Relaxed point defects in TeCdO4 (Pbcn)

Each is one defect in a periodic cell, named by the atoms that it adds and removes. Nearby atoms may have rearranged, and its site needn't be the most stable one. Unless it was free, the lattice is the bulk crystal's, which may come from another functional.

Cd in place of one O atom (Cd17O63Te16, charge +4), loosely relaxed in r2SCAN:
96
Lattice="10.0519 0 0 5.026 0 -10.0204 0 12.5744 0" pbc="T T T"
O 13.878 11.936 -9.765
O 13.554 5.815 -9.706
O 9.037 11.999 -9.665
O 8.576 5.595 -9.618
O 8.894 2.137 -9.546
O 13.638 8.514 -9.464
O 8.713 8.413 -9.443
O 14.349 2.308 -9.291
Te 4.855 0.631 -8.852
Te 10.074 0.871 -8.779
Te 12.496 7.24 -8.771
Cd 7.589 10.368 -8.795
Cd 7.447 3.465 -8.707
Cd 10.33 4.162 -8.74
Cd 4.727 4.413 -8.701
Te 7.561 7.159 -8.748
Cd 12.449 10.382 -8.715
O 11.201 2.189 -8.119
O 6.411 8.422 -8.056
O 11.351 8.496 -8.051
O 6.484 5.615 -7.87
O 6.13 12.143 -7.868
O 11.472 5.783 -7.84
O 11.101 12.038 -7.838
O 3.942 0.549 -7.182
O 8.98 0.614 -7.166
O 13.586 6.825 -7.176
O 8.579 6.742 -7.131
O 8.625 3.979 -6.973
O 3.935 10.384 -7.046
O 3.569 4.083 -6.893
O 8.873 10.41 -6.948
Cd 4.996 8.406 -6.28
Cd 12.49 2.177 -6.196
Te 7.504 5.339 -6.209
Te 12.501 5.416 -6.216
Cd 10.013 8.448 -6.243
Te 5.027 11.624 -6.238
Te 10.019 11.672 -6.238
Cd 7.624 2.051 -5.869
O 6.36 3.969 -5.655
O 11.329 4.124 -5.589
O 6.191 10.354 -5.612
O 11.155 10.394 -5.545
O 6.035 0.566 -5.415
O 11.069 0.587 -5.363
O 6.421 6.755 -5.368
O 11.471 6.868 -5.321
O 3.965 12.003 -4.67
O 3.521 5.732 -4.625
O 8.545 5.663 -4.634
O 8.958 12.09 -4.64
O 8.619 8.446 -4.5
O 3.641 8.487 -4.46
O 3.834 2.169 -4.422
O 8.918 2.253 -4.222
Te 5.007 0.897 -3.767
Cd 4.97 4.129 -3.799
Te 7.481 7.198 -3.764
Cd 2.53 10.398 -3.765
Cd 7.525 10.396 -3.789
Te 10.081 0.908 -3.72
Cd 10.075 4.177 -3.689
Te 2.502 7.228 -3.732
O 6.172 2.207 -3.176
O 11.227 2.21 -3.093
O 6.34 8.481 -3.102
O 11.431 8.494 -2.999
O 6.443 5.699 -2.885
O 6.098 12.028 -2.897
O 11.162 12.017 -2.862
O 1.431 5.736 -2.812
O 3.994 0.512 -2.16
O 8.537 6.834 -2.167
O 9.039 0.516 -2.108
O 3.573 6.813 -2.131
O 8.955 10.282 -2.056
O 3.611 4.043 -1.954
O 8.705 4.097 -1.872
O 3.886 10.365 -1.929
Cd 2.57 2.05 -1.48
Cd 7.536 2.157 -1.413
Te 2.527 5.37 -1.267
Te 7.493 5.378 -1.282
Cd 5.023 8.436 -1.27
Te 10.063 11.547 -1.339
Te 5.061 11.631 -1.276
Cd 10.024 8.349 -1.214
O 6.418 4.025 -0.597
O 6.213 10.365 -0.593
O 1.375 4.039 -0.482
O 1.083 10.32 -0.486
O 6.094 0.575 -0.376
O 6.405 6.802 -0.35
O 1.025 0.478 -0.329
O 1.47 6.777 -0.321

Cd in place of one O atom (Cd17O63Te16, charge +3, atomic moments summing to 0.8 μB), loosely relaxed in r2SCAN:
96
Lattice="10.0519 0 0 5.026 0 -10.0204 0 12.5744 0" pbc="T T T"
O 13.555 5.845 -9.718
O 9.036 12.005 -9.657
O 14.03 12.058 -9.68
O 8.559 5.6 -9.621
O 8.911 2.158 -9.532
O 14.051 2.283 -9.46
O 13.65 8.529 -9.469
O 8.678 8.404 -9.442
Te 5.029 0.848 -8.808
Te 10.08 0.874 -8.767
Cd 4.663 4.326 -8.812
Te 7.524 7.141 -8.759
Te 12.497 7.266 -8.771
Cd 7.56 10.367 -8.767
Cd 12.545 10.452 -8.763
Cd 10.259 4.167 -8.746
Cd 7.288 3.24 -8.629
O 11.184 2.202 -8.094
O 6.377 8.4 -8.055
O 11.37 8.535 -8.055
O 6.451 5.583 -7.887
O 11.472 5.786 -7.858
O 6.139 12.028 -7.857
O 11.109 12.034 -7.835
O 4 0.577 -7.165
O 8.981 0.6 -7.163
O 13.579 6.838 -7.175
O 8.55 6.732 -7.144
O 8.584 3.969 -7.017
O 3.884 10.38 -6.994
O 3.585 4.085 -6.924
O 8.889 10.396 -6.948
Cd 4.978 8.424 -6.261
Cd 10.016 8.437 -6.267
Te 5.03 11.631 -6.27
Cd 12.528 2.151 -6.205
Te 7.476 5.324 -6.233
Te 12.509 5.407 -6.238
Te 10.032 11.661 -6.235
Cd 7.628 2.035 -5.868
O 6.359 3.955 -5.633
O 11.342 4.112 -5.61
O 6.161 10.346 -5.585
O 11.15 10.377 -5.525
O 6.078 0.547 -5.396
O 11.08 0.573 -5.367
O 6.406 6.756 -5.382
O 11.469 6.852 -5.328
O 8.529 5.659 -4.658
O 3.985 12.009 -4.669
O 3.52 5.715 -4.633
O 8.965 12.083 -4.641
O 8.621 8.449 -4.513
O 3.874 2.168 -4.42
O 3.636 8.469 -4.434
O 8.943 2.247 -4.25
Te 5.039 0.882 -3.767
Cd 4.983 4.112 -3.777
Te 7.477 7.198 -3.785
Cd 2.536 10.403 -3.759
Cd 7.545 10.407 -3.771
Te 10.096 0.901 -3.719
Cd 10.069 4.169 -3.716
Te 2.492 7.202 -3.728
O 6.189 2.187 -3.125
O 11.25 2.215 -3.126
O 6.349 8.488 -3.108
O 11.422 8.476 -3.006
O 6.428 5.717 -2.891
O 6.113 12.01 -2.874
O 11.153 12.01 -2.861
O 1.429 5.705 -2.813
O 4.008 0.498 -2.164
O 8.531 6.856 -2.184
O 9.059 0.553 -2.108
O 3.56 6.794 -2.125
O 8.934 10.362 -1.963
O 3.614 4.035 -1.948
O 8.693 4.131 -1.894
O 3.901 10.356 -1.928
Cd 2.591 2.042 -1.498
Cd 7.564 2.16 -1.333
Te 2.514 5.343 -1.252
Te 7.485 5.405 -1.291
Cd 5.004 8.432 -1.272
Te 5.064 11.628 -1.258
Te 10.088 11.616 -1.265
Cd 10.02 8.402 -1.23
O 6.41 4.063 -0.589
O 6.205 10.357 -0.565
O 1.384 4.002 -0.464
O 1.123 10.333 -0.505
O 1.121 0.526 -0.384
O 6.097 0.57 -0.362
O 6.407 6.838 -0.357
O 1.441 6.759 -0.336

Cd in place of one Te atom (Cd17O64Te15, charge -4), loosely relaxed in r2SCAN:
96
Lattice="10.0519 0 0 5.026 0 -10.0204 0 12.5744 0" pbc="T T T"
O 13.917 11.889 -9.857
O 8.58 5.724 -9.669
O 13.615 5.748 -9.674
O 8.995 12.007 -9.647
O 8.974 2.214 -9.537
O 13.687 2.572 -9.492
O 8.658 8.494 -9.475
O 13.722 8.479 -9.462
Te 10.05 0.922 -8.768
Cd 5.011 1.06 -8.776
Cd 5.033 4.061 -8.763
Cd 10.055 4.123 -8.769
Te 7.528 7.213 -8.773
Te 12.583 7.21 -8.762
Cd 7.424 10.494 -8.783
Cd 12.679 10.49 -8.751
O 6.388 8.48 -8.072
O 11.449 8.49 -8.062
O 11.122 2.214 -7.994
O 6.395 2.55 -8.035
O 6.497 5.749 -7.864
O 11.532 5.722 -7.868
O 11.107 12.006 -7.893
O 6.185 11.895 -7.688
O 8.988 0.521 -7.195
O 8.602 6.877 -7.171
O 13.632 6.843 -7.147
O 3.831 0.367 -6.96
O 8.941 10.335 -7.016
O 3.716 4.107 -6.865
O 8.777 4.164 -6.894
O 3.891 10.261 -6.896
Cd 7.479 2.116 -6.311
Cd 12.697 2.087 -6.338
Te 7.559 5.383 -6.258
Cd 10.055 8.442 -6.275
Te 10.048 11.643 -6.302
Te 5.008 11.651 -6.277
Te 12.585 5.359 -6.248
Cd 5.051 8.462 -6.232
O 11.457 4.07 -5.555
O 11.178 10.354 -5.584
O 6.465 4.147 -5.451
O 11.096 0.54 -5.417
O 11.522 6.841 -5.378
O 6.497 6.878 -5.372
O 6.07 10.344 -5.41
O 6.098 0.544 -5.272
O 8.62 5.794 -4.651
O 8.96 12.016 -4.743
O 3.577 5.745 -4.627
O 8.923 2.18 -4.541
O 8.67 8.51 -4.475
O 4.019 11.969 -4.526
O 3.903 2.199 -4.392
O 3.663 8.483 -4.423
Te 10.043 0.883 -3.802
Cd 10.03 4.102 -3.814
Te 2.515 7.202 -3.758
Te 7.54 7.234 -3.757
Cd 2.516 10.453 -3.761
Cd 7.54 10.483 -3.758
Te 5.034 0.887 -3.716
Cd 5.054 4.102 -3.702
O 11.171 2.196 -3.121
O 11.42 8.483 -3.094
O 6.157 2.181 -2.977
O 6.412 8.51 -3.039
O 11.059 11.964 -2.995
O 1.454 5.745 -2.886
O 6.462 5.794 -2.863
O 6.116 12.017 -2.774
O 8.974 0.539 -2.248
O 3.982 0.541 -2.1
O 8.617 4.143 -2.068
O 3.559 6.842 -2.136
O 8.586 6.875 -2.143
O 9.012 10.335 -2.106
O 3.628 4.07 -1.96
O 3.902 10.354 -1.936
Te 2.5 5.358 -1.266
Te 7.525 5.38 -1.257
Cd 10.033 8.457 -1.283
Cd 2.384 2.085 -1.18
Cd 7.605 2.112 -1.21
Cd 5.028 8.443 -1.239
Te 5.029 11.644 -1.215
Te 10.073 11.647 -1.247
O 1.185 0.371 -0.563
O 1.318 4.106 -0.646
O 6.306 4.162 -0.622
O 1.139 10.261 -0.621
O 6.136 10.337 -0.501
O 1.453 6.842 -0.367
O 6.086 0.525 -0.323
O 6.483 6.875 -0.344

Cd in place of one Te atom (Cd17O64Te15, charge -3, atomic moments summing to 0.9 μB), loosely relaxed in r2SCAN:
96
Lattice="10.0519 0 0 5.026 0 -10.0204 0 12.5744 0" pbc="T T T"
O 13.928 11.932 -9.847
O 8.579 5.725 -9.663
O 13.616 5.749 -9.676
O 9.001 12.016 -9.648
O 8.959 2.219 -9.519
O 8.664 8.494 -9.466
O 13.717 8.479 -9.469
O 13.733 2.507 -9.431
Te 10.052 0.927 -8.769
Cd 5.026 0.999 -8.771
Cd 5.027 4.123 -8.768
Cd 10.053 4.128 -8.769
Te 7.53 7.214 -8.772
Te 12.578 7.215 -8.763
Cd 7.43 10.494 -8.776
Cd 12.676 10.495 -8.759
O 6.371 2.506 -8.107
O 6.39 8.479 -8.067
O 11.442 8.494 -8.07
O 11.144 2.219 -8.018
O 6.493 5.748 -7.861
O 11.531 5.724 -7.874
O 11.103 12.017 -7.89
O 6.177 11.933 -7.694
O 8.988 0.539 -7.193
O 13.627 6.841 -7.152
O 8.596 6.858 -7.165
O 8.933 10.346 -7.011
O 3.84 0.391 -6.948
O 3.702 4.104 -6.888
O 8.722 4.125 -6.927
O 3.894 10.276 -6.907
Cd 7.47 2.105 -6.299
Cd 12.672 2.091 -6.313
Te 7.55 5.377 -6.256
Te 12.58 5.363 -6.251
Cd 10.053 8.447 -6.278
Te 10.045 11.648 -6.299
Te 5.002 11.658 -6.264
Cd 5.046 8.463 -6.233
O 11.446 4.075 -5.569
O 11.177 10.36 -5.587
O 6.439 4.121 -5.491
O 11.09 0.546 -5.417
O 11.52 6.841 -5.379
O 6.489 6.859 -5.368
O 6.082 10.352 -5.432
O 6.098 0.556 -5.277
O 8.609 5.767 -4.652
O 8.957 12.024 -4.739
O 3.574 5.739 -4.634
O 8.918 2.191 -4.535
O 8.668 8.495 -4.475
O 4.023 11.97 -4.523
O 3.903 2.199 -4.39
O 3.662 8.48 -4.424
Te 10.039 0.892 -3.804
Cd 10.038 4.104 -3.803
Te 2.514 7.2 -3.758
Te 7.539 7.221 -3.759
Cd 2.515 10.449 -3.759
Cd 7.54 10.475 -3.758
Te 5.038 0.891 -3.713
Cd 5.044 4.104 -3.713
O 11.172 2.2 -3.124
O 11.418 8.481 -3.093
O 6.16 2.19 -2.983
O 6.411 8.495 -3.042
O 11.054 11.968 -2.996
O 1.456 5.739 -2.882
O 6.471 5.767 -2.863
O 6.121 12.023 -2.779
O 8.978 0.554 -2.241
O 3.987 0.545 -2.1
O 3.56 6.842 -2.137
O 8.59 6.86 -2.149
O 8.998 10.348 -2.085
O 8.642 4.121 -2.025
O 3.637 4.076 -1.946
O 3.903 10.359 -1.931
Te 2.502 5.364 -1.264
Te 7.533 5.377 -1.26
Cd 10.035 8.461 -1.283
Te 10.078 11.656 -1.255
Cd 2.408 2.091 -1.205
Cd 7.608 2.105 -1.219
Cd 5.028 8.446 -1.237
Te 5.033 11.649 -1.218
O 1.186 0.391 -0.573
O 1.329 4.105 -0.626
O 6.36 4.125 -0.589
O 1.134 10.276 -0.609
O 6.145 10.347 -0.505
O 1.455 6.841 -0.363
O 6.485 6.858 -0.35
O 6.09 0.54 -0.324

Te in place of one O atom (Cd16O63Te17, charge +2), loosely relaxed in r2SCAN:
96
Lattice="10.0519 0 0 5.026 0 -10.0204 0 12.5744 0" pbc="T T T"
O 8.595 5.735 -9.66
O 13.582 5.774 -9.745
O 14 12.066 -9.687
O 8.939 12.065 -9.616
O 13.9 2.227 -9.483
O 8.665 8.518 -9.5
O 13.667 8.496 -9.527
O 8.6 2.176 -9.198
Cd 4.846 4.224 -8.982
Cd 10.2 4.249 -8.891
Te 5 0.902 -8.762
Te 7.521 7.244 -8.818
Te 12.532 7.225 -8.818
Cd 12.577 10.431 -8.797
Te 10.03 0.845 -8.669
Cd 7.5 10.428 -8.727
O 11.058 2.263 -8.104
O 6.374 8.502 -8.11
O 11.387 8.489 -8.118
O 11.521 5.744 -7.905
O 6.465 5.806 -7.895
O 11.12 12.013 -7.851
Te 7.219 2.778 -7.846
O 5.984 11.841 -7.822
O 8.64 4.173 -7.159
O 13.623 6.823 -7.229
O 8.596 6.889 -7.189
O 3.868 0.466 -7.147
O 9.012 0.507 -7.076
O 3.668 4.061 -7.04
O 3.742 10.267 -6.928
O 8.906 10.352 -6.921
Cd 12.544 2.135 -6.303
Te 12.601 5.359 -6.312
Te 7.53 5.505 -6.296
Cd 4.985 8.394 -6.316
Cd 10.088 8.418 -6.257
Te 4.895 11.549 -6.271
Te 10.053 11.616 -6.215
O 6.445 4.085 -5.727
O 11.44 4.079 -5.642
O 6.019 10.297 -5.491
O 11.168 10.329 -5.515
O 5.938 0.414 -5.351
O 11.167 0.504 -5.374
O 11.553 6.811 -5.394
O 6.454 6.861 -5.373
Cd 7.454 1.903 -5.309
O 3.611 5.693 -4.702
O 8.595 5.732 -4.714
O 3.843 11.98 -4.63
O 9.004 12.1 -4.622
O 3.882 2.208 -4.485
O 8.657 8.508 -4.487
O 3.699 8.449 -4.439
O 9.195 2.294 -4.338
Te 4.899 0.842 -3.767
Cd 5.001 4.114 -3.765
Te 2.554 7.165 -3.782
Te 7.529 7.241 -3.772
Cd 7.503 10.458 -3.778
Te 10.23 0.881 -3.717
Cd 10.167 4.198 -3.739
Cd 2.515 10.338 -3.727
O 6.212 2.109 -3.242
O 11.398 2.172 -3.128
O 11.439 8.42 -3.084
O 6.41 8.505 -3.033
O 1.527 5.69 -2.888
O 6.486 5.72 -2.941
O 11.166 11.958 -2.858
O 6.006 12.026 -2.831
O 9.093 0.593 -2.161
O 3.616 6.796 -2.172
O 8.594 6.834 -2.2
O 3.919 0.586 -2.115
O 8.698 4.097 -1.981
O 8.896 10.4 -1.973
O 3.712 4.045 -1.884
O 3.839 10.391 -1.882
Cd 2.476 2.138 -1.296
Cd 7.569 2.119 -1.314
Te 2.559 5.365 -1.264
Te 7.525 5.376 -1.331
Cd 10.043 8.432 -1.292
Cd 5.018 8.458 -1.26
Te 10.069 11.635 -1.248
Te 4.974 11.679 -1.217
O 6.407 4.045 -0.673
O 1.392 4.08 -0.597
O 1.102 10.317 -0.543
O 6.141 10.439 -0.521
O 1.083 0.486 -0.393
O 1.47 6.824 -0.404
O 6.442 6.805 -0.403
O 5.939 0.682 -0.343

Te in place of one O atom (Cd16O63Te17, charge +4), loosely relaxed in r2SCAN:
96
Lattice="10.0519 0 0 5.026 0 -10.0204 0 12.5744 0" pbc="T T T"
O 13.677 5.89 -9.742
O 14.046 11.997 -9.678
O 8.899 12.137 -9.651
O 13.763 2.064 -9.561
O 8.666 5.622 -9.62
O 8.703 8.452 -9.458
O 13.696 8.568 -9.463
O 8.626 2.336 -9.366
Cd 14.244 4.012 -8.974
Cd 10.382 4.237 -8.856
Te 5.001 0.867 -8.773
Te 7.581 7.177 -8.782
Te 12.577 7.284 -8.77
Cd 7.485 10.402 -8.76
Te 9.987 0.895 -8.704
Cd 12.559 10.493 -8.729
Te 7.219 3.372 -8.488
O 11.033 2.269 -8.065
O 6.364 8.34 -8.073
O 11.393 8.511 -8.076
O 6.564 5.488 -7.918
O 11.579 5.764 -7.887
O 6.012 11.852 -7.834
O 11.023 12.07 -7.84
O 3.851 0.432 -7.159
O 8.637 4.037 -7.224
O 8.603 6.763 -7.16
O 13.64 6.829 -7.162
O 8.88 0.627 -7.142
O 8.859 10.391 -6.967
O 3.668 4.055 -6.88
O 3.764 10.257 -6.902
Cd 10.082 8.459 -6.261
Te 4.918 11.558 -6.282
Cd 12.527 2.098 -6.22
Te 7.561 5.402 -6.199
Te 12.576 5.392 -6.239
Cd 4.994 8.415 -6.242
Te 9.974 11.656 -6.224
Cd 7.545 1.898 -5.692
O 6.537 3.954 -5.646
O 11.376 4.11 -5.646
O 6.066 10.321 -5.512
O 11.11 10.392 -5.516
O 5.969 0.497 -5.419
O 11.032 0.576 -5.391
O 6.45 6.765 -5.386
O 11.531 6.832 -5.329
O 8.647 5.707 -4.681
O 8.902 12.12 -4.66
O 3.582 5.7 -4.628
O 8.622 8.504 -4.559
O 3.911 11.988 -4.635
O 3.846 2.193 -4.432
O 3.685 8.473 -4.396
O 8.984 2.287 -4.249
Te 4.969 0.863 -3.797
Cd 5.028 4.094 -3.808
Te 7.524 7.257 -3.783
Cd 7.501 10.465 -3.754
Te 10.099 0.895 -3.716
Cd 10.14 4.173 -3.737
Te 2.552 7.192 -3.734
Cd 2.509 10.385 -3.732
O 6.193 2.166 -3.235
O 11.265 2.214 -3.147
O 6.375 8.504 -3.081
O 11.445 8.42 -3.005
O 6.532 5.719 -2.931
O 11.128 11.995 -2.901
O 1.529 5.649 -2.789
O 6.063 12.054 -2.833
O 3.954 0.542 -2.17
O 8.611 6.906 -2.214
O 9.037 0.537 -2.147
O 3.673 6.793 -2.137
O 8.935 10.35 -1.991
O 3.674 3.974 -1.9
O 8.829 4.177 -1.866
O 3.875 10.386 -1.88
Cd 2.5 1.977 -1.476
Cd 7.547 2.128 -1.452
Te 2.67 5.375 -1.273
Te 7.591 5.453 -1.326
Te 10.079 11.608 -1.263
Cd 10.065 8.422 -1.212
Cd 5.078 8.507 -1.232
Te 4.995 11.7 -1.229
O 6.522 4.091 -0.647
O 1.151 10.307 -0.567
O 6.155 10.478 -0.484
O 1.078 0.481 -0.432
O 1.533 6.705 -0.356
O 6.492 6.849 -0.373
O 5.929 0.721 -0.347
O 1.592 3.961 -0.236

Te in place of one O atom (Cd16O63Te17, charge +6), loosely relaxed in r2SCAN:
96
Lattice="10.0519 0 0 5.026 0 -10.0204 0 12.5744 0" pbc="T T T"
O 13.553 5.86 -9.692
O 9.037 11.986 -9.661
O 13.783 12.018 -9.735
O 8.672 5.933 -9.615
O 8.761 2.188 -9.367
O 14.075 2.444 -9.373
O 13.624 8.547 -9.315
O 8.496 8.798 -9.161
Te 4.708 0.831 -8.921
Te 9.995 0.938 -8.779
Cd 4.914 4.438 -8.761
Cd 10.045 4.15 -8.749
Te 12.466 7.218 -8.712
Te 7.574 7.187 -8.62
Cd 12.445 10.393 -8.619
O 11.287 8.488 -8.055
O 11.114 2.212 -8.044
Te 7.448 10.34 -8
O 6.081 0.007 -7.896
O 11.473 5.746 -7.814
O 6.451 5.824 -7.833
O 11.095 12.063 -7.849
O 6.544 8.599 -7.703
O 3.825 0.656 -7.207
O 8.945 0.481 -7.132
O 8.623 6.821 -7.083
O 13.554 6.885 -7.112
O 8.612 4.055 -7.008
O 4.092 10.484 -6.998
O 3.651 4.141 -6.915
O 9.008 10.29 -6.915
Te 5.051 11.905 -6.315
Cd 12.492 2.258 -6.207
Te 7.506 5.312 -6.224
Te 12.548 5.404 -6.206
Te 10.134 11.767 -6.215
Cd 7.692 2.167 -6.085
Cd 4.882 8.407 -6.144
Cd 10.138 8.361 -6.15
O 6.559 10.716 -6.09
O 11.223 10.392 -5.663
O 6.339 4.007 -5.635
O 11.418 4.135 -5.482
O 6.054 0.73 -5.393
O 6.447 6.794 -5.403
O 11.174 0.586 -5.293
O 11.477 6.847 -5.261
O 4.099 12.02 -4.669
O 8.546 5.688 -4.63
O 3.564 5.824 -4.591
O 9.044 12.041 -4.647
O 8.681 8.484 -4.492
O 3.826 2.217 -4.396
O 3.564 8.592 -4.422
O 8.986 2.257 -4.346
Cd 2.541 10.567 -3.951
Cd 4.98 4.193 -3.777
Te 7.511 7.206 -3.833
Cd 7.574 10.466 -3.829
Te 5.034 1.01 -3.71
Te 10.105 0.957 -3.683
Te 2.495 7.25 -3.709
Cd 10.094 4.205 -3.642
O 6.345 8.584 -3.347
O 6.171 2.31 -3.085
O 11.418 8.572 -2.958
O 11.218 2.223 -2.948
O 6.395 5.819 -2.862
O 6.128 12.099 -2.887
O 11.117 11.99 -2.812
O 1.458 5.84 -2.732
O 8.936 0.524 -2.17
O 8.483 6.889 -2.177
O 3.988 0.571 -2.127
O 4.027 10.42 -2.075
O 3.548 7.047 -2.049
O 8.88 10.315 -2.007
O 3.679 4.205 -1.87
O 8.655 4.158 -1.897
Cd 5.402 8.501 -1.402
Cd 7.51 2.246 -1.324
Te 7.449 5.413 -1.26
Te 9.949 11.633 -1.31
Cd 2.552 2.224 -1.235
Te 2.554 5.473 -1.17
Cd 9.716 8.374 -1.187
Cd 2.509 9.228 -1.153
Te 5.105 11.738 -1.246
O 6.229 10.426 -0.579
O 6.365 4.111 -0.528
O 0.859 0.595 -0.392
O 1.428 4.238 -0.382
O 6.086 0.649 -0.347
O 6.406 6.878 -0.328
O 0.907 10.417 -0.317
O 1.501 7.098 -0.22

Te in place of one O atom (Cd16O63Te17, charge +3, atomic moments summing to 0.8 μB), loosely relaxed in r2SCAN:
96
Lattice="10.0519 0 0 5.026 0 -10.0204 0 12.5744 0" pbc="T T T"
O 13.588 5.73 -9.786
O 8.58 5.761 -9.651
O 13.986 12.14 -9.709
O 8.971 12.028 -9.631
O 13.933 2.319 -9.46
O 8.658 8.531 -9.501
O 13.689 8.467 -9.55
O 8.609 2.12 -9.132
Cd 10.185 4.24 -8.92
Cd 4.896 4.285 -8.856
Te 12.54 7.199 -8.855
Te 5.003 0.962 -8.801
Te 7.521 7.261 -8.816
Cd 12.618 10.401 -8.827
Te 10.093 0.794 -8.699
Cd 7.495 10.438 -8.729
O 11.109 2.239 -8.171
O 11.409 8.473 -8.151
O 6.386 8.504 -8.067
O 11.521 5.731 -7.93
O 6.446 5.775 -7.909
O 11.183 11.976 -7.877
O 6.111 12.013 -7.816
Te 7.415 2.533 -7.585
O 3.936 0.553 -7.159
O 8.589 4.122 -7.218
O 8.589 6.841 -7.2
O 13.623 6.821 -7.246
O 9.079 0.477 -7.113
O 3.675 4.07 -7.001
O 8.945 10.328 -6.956
O 3.885 10.367 -7.003
Cd 12.522 2.15 -6.317
Te 12.587 5.375 -6.322
Te 7.489 5.492 -6.32
Cd 10.09 8.389 -6.297
Cd 4.966 8.457 -6.299
Te 4.995 11.659 -6.281
Te 10.107 11.57 -6.24
O 6.425 4.027 -5.78
O 11.422 4.089 -5.675
O 11.221 10.269 -5.561
O 6.107 10.393 -5.518
O 11.265 0.424 -5.386
O 6.416 6.831 -5.397
O 11.535 6.808 -5.387
O 5.968 0.609 -5.302
O 9.367 2.236 -4.704
O 3.581 5.702 -4.695
O 8.552 5.658 -4.743
O 3.868 11.99 -4.676
Cd 7.347 2.325 -4.633
O 9.072 12.04 -4.648
O 8.651 8.459 -4.521
O 3.8 2.229 -4.437
O 3.68 8.441 -4.438
Te 10.253 0.858 -3.79
Cd 10.189 4.161 -3.773
Te 2.531 7.162 -3.768
Te 7.505 7.214 -3.798
Cd 2.519 10.34 -3.756
Cd 7.526 10.454 -3.782
Te 4.819 0.85 -3.745
Cd 4.834 4.162 -3.661
O 11.335 2.181 -3.102
O 11.425 8.42 -3.071
O 6.402 8.494 -3.067
O 5.996 2.17 -2.991
O 6.45 5.7 -2.962
O 1.495 5.666 -2.859
O 5.976 12.04 -2.859
O 11.172 11.962 -2.86
O 9.065 0.631 -2.246
O 3.586 6.77 -2.161
O 8.589 6.788 -2.24
O 3.847 0.524 -2.11
O 8.607 4.019 -2.118
O 8.875 10.426 -1.973
O 3.836 10.341 -1.913
O 3.656 4.029 -1.789
Te 7.522 5.34 -1.368
Cd 2.459 2.138 -1.269
Cd 5.019 8.423 -1.272
Cd 10.022 8.448 -1.318
Te 10.052 11.67 -1.275
Cd 7.556 2.092 -1.188
Te 2.501 5.369 -1.216
Te 4.967 11.631 -1.246
O 6.4 4.033 -0.679
O 6.156 10.407 -0.561
O 1.374 4.072 -0.481
O 1.059 10.359 -0.519
O 1.063 0.537 -0.423
O 5.952 0.64 -0.382
O 1.435 6.839 -0.38
O 6.451 6.784 -0.436

Te in place of one O atom (Cd16O63Te17, charge +5, atomic moments summing to 0.8 μB), loosely relaxed in r2SCAN:
96
Lattice="10.0519 0 0 5.026 0 -10.0204 0 12.5744 0" pbc="T T T"
O 13.537 5.876 -9.693
O 9.033 11.995 -9.666
O 13.94 12.191 -9.654
O 8.64 5.873 -9.616
O 13.885 2.463 -9.495
O 8.777 2.19 -9.377
O 13.636 8.561 -9.342
O 8.525 8.704 -9.19
Te 4.917 1.078 -8.871
Te 9.997 0.936 -8.773
Cd 4.867 4.395 -8.823
Cd 10.049 4.148 -8.733
Te 12.472 7.253 -8.712
Cd 12.535 10.478 -8.686
Te 7.554 7.163 -8.639
O 11.102 2.213 -8.023
O 11.324 8.542 -8.05
Te 7.376 10.351 -7.964
O 6.085 12.285 -7.891
O 6.433 5.79 -7.841
O 11.467 5.776 -7.816
O 11.083 12.048 -7.846
O 6.495 8.559 -7.747
O 3.896 0.664 -7.171
O 8.943 0.484 -7.132
O 8.598 6.803 -7.089
O 13.558 6.899 -7.114
O 8.601 4.043 -6.992
O 3.651 4.15 -6.933
O 8.964 10.307 -6.878
O 3.977 10.441 -6.93
Te 5.002 11.858 -6.334
Cd 12.519 2.237 -6.219
Te 7.489 5.306 -6.228
Te 12.55 5.412 -6.218
Cd 10.12 8.364 -6.19
Te 10.12 11.754 -6.21
Cd 7.677 2.152 -6.075
Cd 4.884 8.421 -6.119
O 6.471 10.577 -6.067
O 6.333 4.005 -5.611
O 11.186 10.377 -5.627
O 11.422 4.135 -5.505
O 6.09 0.656 -5.405
O 6.44 6.8 -5.403
O 11.174 0.571 -5.302
O 11.472 6.86 -5.267
O 8.533 5.69 -4.631
O 3.557 5.822 -4.596
O 4.11 11.995 -4.649
O 9.031 12.052 -4.641
O 8.695 8.482 -4.485
O 3.866 2.201 -4.413
O 8.999 2.251 -4.361
O 3.561 8.588 -4.393
Cd 2.526 10.571 -3.937
Cd 4.981 4.18 -3.763
Te 7.507 7.214 -3.836
Cd 7.612 10.474 -3.788
Te 5.069 0.979 -3.738
Te 10.117 0.953 -3.684
Cd 10.084 4.194 -3.667
Te 2.482 7.245 -3.703
O 6.354 8.6 -3.341
O 6.197 2.286 -3.099
O 11.248 2.236 -3.001
O 6.378 5.843 -2.863
O 11.417 8.569 -2.933
O 6.15 12.082 -2.875
O 11.113 11.993 -2.807
O 1.443 5.826 -2.75
O 8.976 0.581 -2.152
O 8.465 6.922 -2.17
O 4.013 0.565 -2.148
O 4.031 10.417 -2.063
O 3.535 7.021 -2.049
O 3.656 4.193 -1.893
O 8.631 4.194 -1.926
O 8.876 10.416 -1.916
Cd 5.39 8.508 -1.399
Cd 2.581 2.203 -1.272
Cd 7.51 2.244 -1.315
Te 7.433 5.435 -1.261
Te 2.527 5.453 -1.176
Cd 9.715 8.439 -1.225
Te 5.108 11.741 -1.241
Te 9.988 11.719 -1.224
Cd 2.519 9.226 -1.122
O 6.232 10.43 -0.569
O 6.335 4.137 -0.546
O 0.998 0.63 -0.425
O 1.402 4.201 -0.416
O 6.089 0.642 -0.339
O 6.394 6.9 -0.319
O 0.933 10.426 -0.298
O 1.474 7.05 -0.24
